Relaxed structures: bilayer TaMn2Te3

The layers stand free in vacuum.

One layer alone (4 Mn, 2 Ta and 6 Te atoms), relaxed in r2SCAN+rVV10:
12
Lattice="3.8092 0 0 0 11.6142 0 0 0 25.92" pbc="T T F"
Te 2.857 9.316 14.368
Te 0.952 1.706 14.537
Te 2.857 5.126 14.746
Mn 2.857 0.06 15.542
Mn 2.857 7.442 16.208
Ta 2.857 2.843 16.391
Ta 0.952 9.712 16.46
Mn 0.952 5.112 16.643
Mn 0.952 0.88 17.31
Te 0.952 7.428 18.105
Te 2.857 10.847 18.315
Te 0.952 3.239 18.484
